Relaxed point defects in TiSn3O8 (Cmmm)

Each is one defect in a periodic cell, named by the atoms that it adds and removes. Nearby atoms may have rearranged, and its site needn't be the most stable one. Unless it was free, the lattice is the bulk crystal's, which may come from another functional.

Ti in place of one O atom (O63Sn24Ti9, charge +5, atomic moments summing to 0.7 μB), loosely relaxed in r2SCAN:
96
Lattice="6.6638 -6.677 -6.2961 6.6638 6.677 -6.2961 6.6638 -6.677 6.2961" pbc="T T T"
O 13.39 -1.267 -11.149
O 11.987 -3.209 -9.515
O 11.334 -0.079 -9.457
O 14.576 -3.325 -9.44
O 10.037 -4.589 -7.858
O 16.726 -4.592 -7.893
Sn 13.178 -3.464 -7.936
Sn 9.972 0.023 -7.917
O 10.004 2.08 -7.858
O 9.96 -2.034 -7.814
O 13.582 -1.276 -7.685
O 8.663 -6.604 -6.34
O 15.346 -6.582 -6.331
O 18.03 -6.574 -6.323
Ti 16.893 -3.662 -6.305
O 14.655 -3.494 -6.342
O 8.005 -3.366 -6.341
Ti 9.928 -3.317 -6.344
O 11.966 -3.304 -6.329
Ti 6.759 0.03 -6.311
O 11.33 0.009 -6.337
O 8.673 0.07 -6.339
O 8.004 3.288 -6.341
Ti 9.943 3.31 -6.344
O 13.575 -1.285 -4.992
Sn 10.068 -6.655 -4.861
O 9.961 -2.04 -4.851
O 13.349 -7.931 -4.834
Sn 16.696 -6.712 -4.777
O 6.697 -5.378 -4.804
O 13.267 -5.44 -4.791
O 9.991 -4.613 -4.776
O 6.744 -1.272 -4.842
Sn 9.974 0.024 -4.753
O 6.662 1.279 -4.799
O 9.999 2.086 -4.807
Sn 6.655 3.345 -4.794
O 16.729 -4.615 -4.748
Sn 13.194 -3.446 -4.732
Sn 6.709 -3.322 -4.748
Sn 16.621 -9.966 -3.172
O 11.983 -9.908 -3.157
O 11.262 -6.768 -3.219
Sn 6.693 -6.703 -3.223
Sn 13.365 -6.706 -3.175
O 15.384 -6.651 -3.212
Sn 9.959 -3.273 -3.192
O 14.58 -3.337 -3.213
O 5.325 -3.227 -3.215
O 11.987 -3.221 -3.157
O 4.682 -0.091 -3.152
O 11.341 -0.077 -3.215
Sn 6.714 -0.031 -3.191
O 8.736 0.028 -3.15
O 7.942 -3.33 -3.146
Sn 13.354 -10.001 -1.62
O 6.622 -5.371 -1.619
O 13.248 -5.408 -1.569
O 9.993 -4.579 -1.596
Sn 6.62 -3.272 -1.588
Sn 13.303 -3.33 -1.574
Sn 3.353 0.02 -1.589
Sn 10.051 -0.03 -1.59
O 6.639 1.233 -1.568
O 13.335 -7.943 -1.528
Sn 10.248 -6.535 -1.544
O 9.96 -2.057 -1.517
O 3.289 -2.042 -1.526
O 6.725 -1.259 -1.523
O 13.364 -1.264 -1.531
O 9.744 -8.628 -1.434
Ti 8.314 -8.328 -0.061
O 4.721 -0.006 -0.072
O 12.009 -9.982 -0.027
O 11.407 -6.695 0.044
O 8.714 -6.487 -0.038
Ti 6.444 -6.308 -0.036
O 5.294 -3.396 -0.031
O 7.982 -3.401 -0.032
Ti 9.958 -3.287 -0.019
O 11.953 -3.322 -0.033
Ti 6.722 -0.016 -0.042
O 9.759 -8.699 1.301
O 6.611 -5.375 1.543
O 10.029 -4.555 1.503
Sn 6.621 -3.276 1.522
O 9.95 -2.052 1.455
O 3.244 -2.013 1.492
Sn 10.122 -6.545 1.589
Sn 9.948 -9.947 3.134
Sn 6.711 -6.709 3.13
O 8.74 -6.667 3.088
Sn 3.282 -3.285 3.094
O 7.94 -3.318 3.084
O 6.664 -5.381 4.725
Ti 6.718 -6.629 6.238

Sn in place of one O atom (O63Sn25Ti8, charge +2), loosely relaxed in r2SCAN:
96
Lattice="6.6638 -6.677 -6.2961 6.6638 6.677 -6.2961 6.6638 -6.677 6.2961" pbc="T T T"
O 13.342 -1.274 -11.12
O 14.611 -3.307 -9.449
Sn 13.287 -0.063 -9.415
O 11.213 -0.04 -9.416
Sn 9.955 3.371 -9.378
O 10.143 -4.677 -7.868
Sn 13.326 -3.333 -7.854
O 16.577 -4.606 -7.84
O 10.157 -2.086 -7.841
O 13.327 -1.293 -7.799
Sn 9.96 -0.039 -7.807
O 9.95 2.04 -7.755
O 8.235 -3.329 -6.674
Ti 10.133 -3.472 -6.434
O 11.303 -6.666 -6.273
O 15.294 -6.662 -6.285
O 8.58 -6.616 -6.278
O 14.685 -3.383 -6.294
O 12.015 -3.31 -6.257
O 8.593 -0.072 -6.286
Ti 13.289 0.012 -6.3
Ti 9.984 3.3 -6.274
O 8.002 3.354 -6.295
O 18.042 -6.592 -6.217
O 11.307 -0.068 -6.24
O 13.308 -7.962 -4.794
O 13.309 -5.414 -4.772
Sn 5.705 -4.618 -4.767
O 9.951 -4.581 -4.774
Sn 7.641 -2.843 -4.795
O 13.348 -1.298 -4.774
O 6.638 -1.136 -4.757
O 6.63 1.307 -4.782
O 9.952 2.043 -4.791
Sn 9.963 -6.677 -4.727
Sn 16.554 -6.745 -4.709
O 16.878 -4.651 -4.722
Sn 13.376 -3.35 -4.734
O 9.684 -2.107 -4.728
Sn 9.935 -0.004 -4.724
Sn 6.655 3.324 -4.748
O 12.078 -3.336 -3.152
O 11.262 -0.049 -3.155
Sn 13.299 0.018 -3.203
Sn 9.975 3.322 -3.176
O 5.372 3.352 -3.16
O 11.254 -6.662 -3.138
Sn 13.277 -6.721 -3.145
O 15.301 -6.708 -3.109
O 8.664 -6.618 -3.141
O 5.306 -3.408 -3.075
Sn 10.108 -3.358 -3.056
O 14.629 -3.429 -3.131
O 4.597 -0.061 -3.148
O 8.658 -0.008 -3.114
Sn 6.619 0.096 -3.109
O 8.108 -3.332 -2.873
Sn 13.28 -10.067 -1.586
O 13.331 -1.361 -1.604
O 9.958 -8.712 -1.546
O 13.248 -7.99 -1.489
Sn 9.959 -6.646 -1.541
O 13.284 -5.44 -1.515
Sn 13.334 -3.433 -1.535
Sn 6.628 -3.328 -1.514
O 3.282 -2.061 -1.467
O 6.608 -1.251 -1.499
Sn 3.317 -0.039 -1.547
Sn 9.988 0.033 -1.531
O 6.62 1.306 -1.47
O 6.61 -5.413 -1.44
O 10.083 -4.622 -1.449
O 10.084 -2.026 -1.444
O 11.853 -10.119 -0.122
Ti 9.932 -9.879 -0.086
Ti 13.345 -0.28 -0.148
O 8.623 -6.69 0.006
O 11.306 -6.723 0.015
Ti 13.246 -6.67 -0.02
O 5.283 -3.33 0.023
O 8.017 -3.334 0.009
Ti 9.987 -3.336 0.013
O 11.986 -3.307 -0.001
Ti 6.619 -0.015 0.015
O 9.936 -8.773 1.521
O 6.639 -5.398 1.491
O 10.007 -4.625 1.512
Sn 6.665 -3.343 1.542
O 3.294 -2.056 1.516
O 9.985 -2.079 1.511
Sn 9.957 -6.683 1.566
O 5.342 -3.368 3.117
O 7.952 -3.371 3.131
Sn 9.992 -3.343 3.127
O 8.67 -6.677 3.169
O 6.619 -5.473 4.794

Sn in place of one O atom (O63Sn25Ti8, charge +4), loosely relaxed in r2SCAN:
96
Lattice="6.6638 -6.677 -6.2961 6.6638 6.677 -6.2961 6.6638 -6.677 6.2961" pbc="T T T"
O 13.408 -1.255 -11.202
O 14.595 -3.294 -9.479
O 11.323 -0.051 -9.476
O 11.998 -3.306 -9.417
O 9.975 -4.612 -7.81
O 16.624 -4.625 -7.832
Sn 13.324 -3.343 -7.839
O 9.996 -2.084 -7.793
O 13.344 -1.28 -7.795
Sn 10.051 -0.053 -7.845
O 10.041 2.047 -7.849
O 11.372 -6.657 -6.296
Ti 13.388 -6.672 -6.296
O 15.289 -6.662 -6.297
O 17.867 -6.637 -6.296
Ti 19.598 -6.318 -6.295
O 8.001 -3.372 -6.297
O 11.964 -3.356 -6.297
O 14.675 -3.375 -6.297
Ti 16.618 -3.365 -6.297
Ti 9.985 -3.314 -6.297
Ti 6.691 -0.001 -6.297
O 8.694 0.038 -6.297
O 11.375 0.071 -6.297
Ti 10.223 3.025 -6.296
O 8.005 3.372 -6.296
O 13.329 -7.956 -4.788
O 6.67 -5.39 -4.752
O 13.313 -5.415 -4.761
O 9.976 -4.612 -4.783
O 16.623 -4.625 -4.762
Sn 13.324 -3.343 -4.755
O 9.995 -2.084 -4.8
O 6.687 -1.266 -4.815
O 13.346 -1.28 -4.798
O 6.694 1.267 -4.791
Sn 16.572 -6.676 -4.693
Sn 6.644 -3.286 -4.746
Sn 10.051 -0.053 -4.748
O 10.041 2.046 -4.744
Sn 6.555 3.268 -4.713
Sn 10.225 -6.584 -4.648
O 12.012 -9.971 -3.161
Sn 16.637 -9.995 -3.159
O 8.757 -6.708 -3.184
O 7.956 -3.329 -3.181
O 11.998 -3.305 -3.176
O 4.702 -0.023 -3.247
Sn 6.714 -0.019 -3.167
O 8.712 -0.011 -3.21
Sn 9.97 -9.98 -3.126
O 14.62 -10.005 -3.116
Sn 6.707 -6.711 -3.131
O 11.365 -6.702 -3.052
Sn 13.377 -6.698 -3.13
O 15.376 -6.688 -3.087
O 5.348 -3.294 -3.136
Sn 9.973 -3.318 -3.138
O 14.595 -3.295 -3.115
O 11.323 -0.052 -3.117
Sn 13.307 -9.964 -1.551
Sn 13.219 -3.41 -1.584
Sn 6.707 -3.341 -1.583
Sn 9.909 0.001 -1.604
Sn 3.563 0.093 -1.65
O 9.999 -8.741 -1.481
O 13.349 -7.944 -1.482
Sn 9.996 -6.675 -1.52
O 6.687 -5.401 -1.531
O 13.356 -5.411 -1.507
O 9.995 -4.605 -1.517
O 9.969 -2.046 -1.5
O 6.664 -1.278 -1.51
O 6.648 1.262 -1.535
O 3.274 -2.035 -1.442
O 13.409 -1.256 -1.393
O 11.977 -10.179 0
Ti 6.699 -6.66 0
O 8.64 -6.655 -0.001
O 11.366 -6.661 0
O 5.359 -3.367 0
O 8.01 -3.348 -0.001
Ti 9.951 -3.345 0
O 11.958 -3.334 0
Sn 1.75 -1.327 -0.002
O 3.274 -2.037 1.44
O 10 -8.741 1.48
Sn 9.995 -6.675 1.519
O 6.688 -5.401 1.531
O 9.994 -4.605 1.516
O 9.97 -2.046 1.5
Sn 6.708 -3.341 1.582
Sn 9.969 -9.98 3.125
Sn 6.707 -6.711 3.131
O 8.758 -6.708 3.184
O 6.669 -5.391 4.752

Sn in place of one O atom (O63Sn25Ti8, charge +6), loosely relaxed in r2SCAN:
96
Lattice="6.6638 -6.677 -6.2961 6.6638 6.677 -6.2961 6.6638 -6.677 6.2961" pbc="T T T"
O 13.247 -1.118 -11.092
O 14.596 -3.224 -9.491
O 11.283 0.063 -9.455
O 12.015 -3.243 -9.426
Sn 13.229 -0.306 -9.255
O 16.484 -4.642 -7.875
Sn 13.361 -3.413 -7.876
O 9.964 -2.033 -7.799
Sn 9.985 0.043 -7.838
O 9.951 2.075 -7.8
O 9.885 -4.561 -7.743
O 13.357 -1.408 -7.658
Ti 16.461 -3.478 -6.42
Ti 10.213 -3.168 -6.353
O 18.016 -6.609 -6.312
O 11.999 -3.379 -6.306
O 14.62 -3.373 -6.252
O 8.655 0.031 -6.29
O 11.349 -0.034 -6.306
Ti 6.731 0.133 -6.308
Ti 10.008 3.309 -6.321
O 7.998 3.397 -6.287
O 8.524 -6.445 -6.079
O 7.619 -3.466 -5.993
Sn 5.703 -2.656 -4.936
O 13.253 -7.989 -4.796
Sn 10.284 -6.824 -4.756
O 13.271 -5.48 -4.765
O 10.098 -4.645 -4.751
O 16.611 -4.596 -4.806
O 10.002 -2.097 -4.784
O 13.315 -1.33 -4.8
O 6.66 1.331 -4.782
O 9.987 2.072 -4.812
Sn 6.629 3.369 -4.761
Sn 16.634 -6.676 -4.743
Sn 8.13 -4.878 -4.724
Sn 13.315 -3.414 -4.705
O 6.808 -1.123 -4.736
Sn 10.006 0.019 -4.746
O 8.571 -6.445 -3.352
O 5.362 -3.522 -3.19
O 8.021 -3.539 -3.213
O 8.707 -0.001 -3.17
Sn 13.326 -0.01 -3.223
Sn 9.981 3.338 -3.186
O 11.3 -6.758 -3.06
Sn 13.361 -6.793 -3.12
O 15.373 -6.693 -3.137
O 12.061 -3.371 -3.121
O 14.612 -3.35 -3.149
Sn 16.596 -3.355 -3.11
Sn 10.092 -3.237 -3.051
O 4.647 0.04 -3.137
O 11.298 -0.024 -3.143
Sn 6.687 0.089 -3.105
Sn 13.315 -10.098 -1.595
O 9.852 -8.729 -1.554
Sn 6.694 -3.409 -1.597
O 13.338 -1.368 -1.623
O 6.704 -1.324 -1.556
Sn 9.96 -0.013 -1.579
Sn 3.306 0.052 -1.579
Sn 10.008 -6.672 -1.492
O 6.677 -5.501 -1.536
O 13.333 -5.451 -1.543
O 10.039 -4.621 -1.492
Sn 13.349 -3.433 -1.539
O 3.276 -2.016 -1.501
O 9.967 -2.033 -1.461
O 6.693 1.268 -1.466
O 13.373 -8.034 -1.429
O 11.776 -10.215 -0.255
Ti 13.187 -0.263 -0.235
O 5.308 -3.376 -0.069
O 4.69 0.001 -0.104
O 11.398 -6.754 0.03
O 8.665 -6.699 0.034
O 8.012 -3.381 -0.023
Ti 9.966 -3.355 0.038
O 11.981 -3.259 -0.018
Ti 6.724 -0.08 -0.008
O 8.642 -0.008 0.002
Ti 6.665 -6.678 0.065
O 10.312 -8.763 1.529
O 6.659 -5.411 1.485
O 10.025 -4.599 1.517
Sn 6.634 -3.362 1.511
O 3.333 -2.087 1.487
O 9.988 -2.051 1.51
Sn 10.027 -6.639 1.561
O 8.696 -6.704 3.126
O 5.346 -3.395 3.122
O 7.94 -3.36 3.129
Sn 9.967 -3.333 3.141
O 6.699 -5.494 4.786

Sn in place of one O atom (O63Sn25Ti8, charge +3, atomic moments summing to 0.8 μB), loosely relaxed in r2SCAN:
96
Lattice="6.6638 -6.677 -6.2961 6.6638 6.677 -6.2961 6.6638 -6.677 6.2961" pbc="T T T"
O 13.341 -1.239 -11.097
O 12.032 -3.307 -9.448
O 14.613 -3.303 -9.447
Sn 13.308 -0.114 -9.373
O 11.248 -0.001 -9.444
O 10.119 -4.668 -7.857
Sn 13.332 -3.351 -7.851
O 16.621 -4.595 -7.825
O 10.103 -2.09 -7.822
O 13.325 -1.32 -7.765
Sn 9.972 -0.029 -7.81
O 9.961 2.045 -7.763
O 8.171 -3.407 -6.589
Ti 10.153 -3.477 -6.425
O 11.308 -6.667 -6.279
O 15.288 -6.668 -6.3
O 8.587 -6.622 -6.281
O 14.693 -3.389 -6.292
O 12.014 -3.325 -6.251
O 8.593 -0.076 -6.281
Ti 13.295 0.01 -6.278
Ti 9.989 3.311 -6.274
O 8.001 3.369 -6.289
O 18.037 -6.582 -6.203
O 11.31 -0.065 -6.245
O 13.318 -7.966 -4.793
O 13.32 -5.424 -4.773
Sn 5.633 -4.683 -4.8
O 9.972 -4.581 -4.777
Sn 7.669 -2.774 -4.781
O 13.348 -1.301 -4.78
O 6.593 -1.15 -4.751
O 6.631 1.307 -4.786
O 9.955 2.053 -4.792
Sn 16.531 -6.755 -4.717
Sn 9.97 -6.676 -4.731
O 16.846 -4.656 -4.729
Sn 13.385 -3.36 -4.728
O 9.693 -2.1 -4.729
Sn 9.942 0.014 -4.726
Sn 6.651 3.335 -4.744
O 12.085 -3.333 -3.151
O 11.264 -0.047 -3.155
Sn 13.299 0.018 -3.2
Sn 9.98 3.326 -3.176
O 11.255 -6.66 -3.138
Sn 13.28 -6.728 -3.146
O 15.313 -6.712 -3.102
O 8.661 -6.614 -3.147
O 5.324 -3.405 -3.135
Sn 10.116 -3.365 -3.059
O 14.634 -3.422 -3.125
Sn 3.297 -3.3 -3.086
O 4.594 -0.04 -3.148
O 8.656 -0.008 -3.121
Sn 6.614 0.098 -3.108
O 8.086 -3.402 -2.933
Sn 13.274 -10.062 -1.584
O 13.332 -1.353 -1.6
Sn 3.318 -0.038 -1.55
O 9.966 -8.71 -1.541
O 13.261 -7.987 -1.485
Sn 9.963 -6.643 -1.542
O 6.605 -5.435 -1.475
O 13.289 -5.436 -1.518
O 10.076 -4.619 -1.454
Sn 13.339 -3.423 -1.531
Sn 6.615 -3.347 -1.537
O 3.295 -2.06 -1.473
O 10.062 -2.031 -1.461
O 6.611 -1.268 -1.515
Sn 9.988 0.033 -1.535
O 6.619 1.299 -1.468
Ti 13.363 -0.262 -0.155
O 11.905 -10.07 -0.056
Ti 9.927 -9.868 -0.081
O 8.622 -6.684 0.002
O 11.31 -6.711 0.013
Ti 13.246 -6.642 -0.029
O 5.286 -3.339 0.014
O 8.008 -3.346 -0.012
Ti 9.978 -3.337 0.011
O 11.983 -3.292 0.001
Ti 6.617 -0.028 0.011
O 9.933 -8.768 1.517
O 6.638 -5.4 1.488
O 10.002 -4.62 1.509
Sn 6.668 -3.343 1.538
O 3.3 -2.053 1.516
O 9.974 -2.082 1.513
Sn 9.958 -6.676 1.565
O 5.345 -3.362 3.117
O 7.95 -3.378 3.14
Sn 9.987 -3.345 3.128
O 8.667 -6.673 3.168
O 6.605 -5.472 4.797

Sn in place of one O atom (O63Sn25Ti8, charge +5, atomic moments summing to 0.8 μB), loosely relaxed in r2SCAN:
96
Lattice="6.6638 -6.677 -6.2961 6.6638 6.677 -6.2961 6.6638 -6.677 6.2961" pbc="T T T"
O 13.33 -1.171 -11.085
O 14.608 -3.317 -9.451
O 12.02 -3.243 -9.468
O 11.328 0.041 -9.487
Sn 13.318 -0.215 -9.304
O 16.624 -4.687 -7.856
Sn 13.287 -3.396 -7.869
Sn 10.059 0.03 -7.866
O 10.097 -4.616 -7.843
O 10.02 -2.032 -7.829
O 10.002 2.049 -7.771
O 13.338 -1.37 -7.701
Ti 16.469 -3.578 -6.396
O 8.084 -3.389 -6.366
Ti 10.112 -3.191 -6.377
O 18.026 -6.678 -6.282
O 11.976 -3.379 -6.274
O 14.624 -3.416 -6.295
O 8.71 0.036 -6.309
O 11.366 -0.043 -6.294
Ti 13.314 0.003 -6.263
Ti 6.852 0.119 -6.32
O 7.997 3.331 -6.301
O 8.557 -6.49 -6.162
Sn 7.809 -4.648 -4.873
Sn 5.291 -2.115 -4.896
O 13.339 -7.982 -4.798
O 13.3 -5.453 -4.773
O 9.886 -4.66 -4.752
O 16.601 -4.629 -4.782
O 10.027 -2.1 -4.786
O 13.372 -1.297 -4.787
O 6.65 1.305 -4.795
O 10.019 2.049 -4.797
Sn 6.658 3.359 -4.755
Sn 10.107 -6.777 -4.723
Sn 16.631 -6.709 -4.74
Sn 13.305 -3.377 -4.723
O 6.972 -1.198 -4.749
Sn 10.04 -0.011 -4.729
O 8.676 -6.591 -3.186
O 7.997 -3.506 -3.192
O 5.283 -3.283 -3.228
O 4.664 -0.208 -3.249
O 8.745 0.036 -3.152
Sn 9.995 3.318 -3.169
O 11.311 -6.763 -3.103
Sn 13.355 -6.753 -3.143
O 15.382 -6.672 -3.12
O 12.032 -3.377 -3.14
O 14.57 -3.408 -3.129
Sn 16.551 -3.409 -3.073
Sn 10.049 -3.342 -3.094
O 11.316 -0.055 -3.13
Sn 6.735 0.081 -3.119
Sn 6.637 -3.357 -1.633
O 13.359 -1.353 -1.611
Sn 9.994 -0.067 -1.558
Sn 3.369 0.014 -1.556
Sn 13.317 -10.037 -1.548
O 9.939 -8.804 -1.498
O 13.362 -7.976 -1.45
Sn 10.035 -6.749 -1.512
O 6.611 -5.446 -1.543
O 13.273 -5.447 -1.512
O 10.106 -4.677 -1.459
Sn 13.298 -3.419 -1.534
O 9.963 -2.089 -1.506
O 3.241 -2.04 -1.479
O 6.711 -1.289 -1.544
O 6.619 1.266 -1.494
Ti 13.234 -0.254 -0.196
O 8.003 -3.39 -0.056
O 11.922 -10.144 -0.021
O 8.643 -6.661 -0.029
Ti 9.949 -3.358 -0.004
Ti 3.348 -3.346 0.012
O 5.31 -3.334 -0.047
O 11.976 -3.236 0.004
Ti 6.696 -0.056 0.011
O 4.68 -0.039 -0.011
O 8.651 0.014 -0.013
O 11.391 -6.983 0.17
O 9.942 -8.763 1.548
O 6.674 -5.406 1.488
O 10.037 -4.604 1.501
Sn 6.658 -3.35 1.522
O 3.304 -2.092 1.508
O 9.95 -2.072 1.5
Sn 9.86 -6.589 1.568
Sn 6.658 -6.65 3.106
O 5.365 -3.365 3.144
O 7.948 -3.378 3.144
Sn 9.976 -3.341 3.127
O 8.684 -6.623 3.197
O 6.634 -5.458 4.828
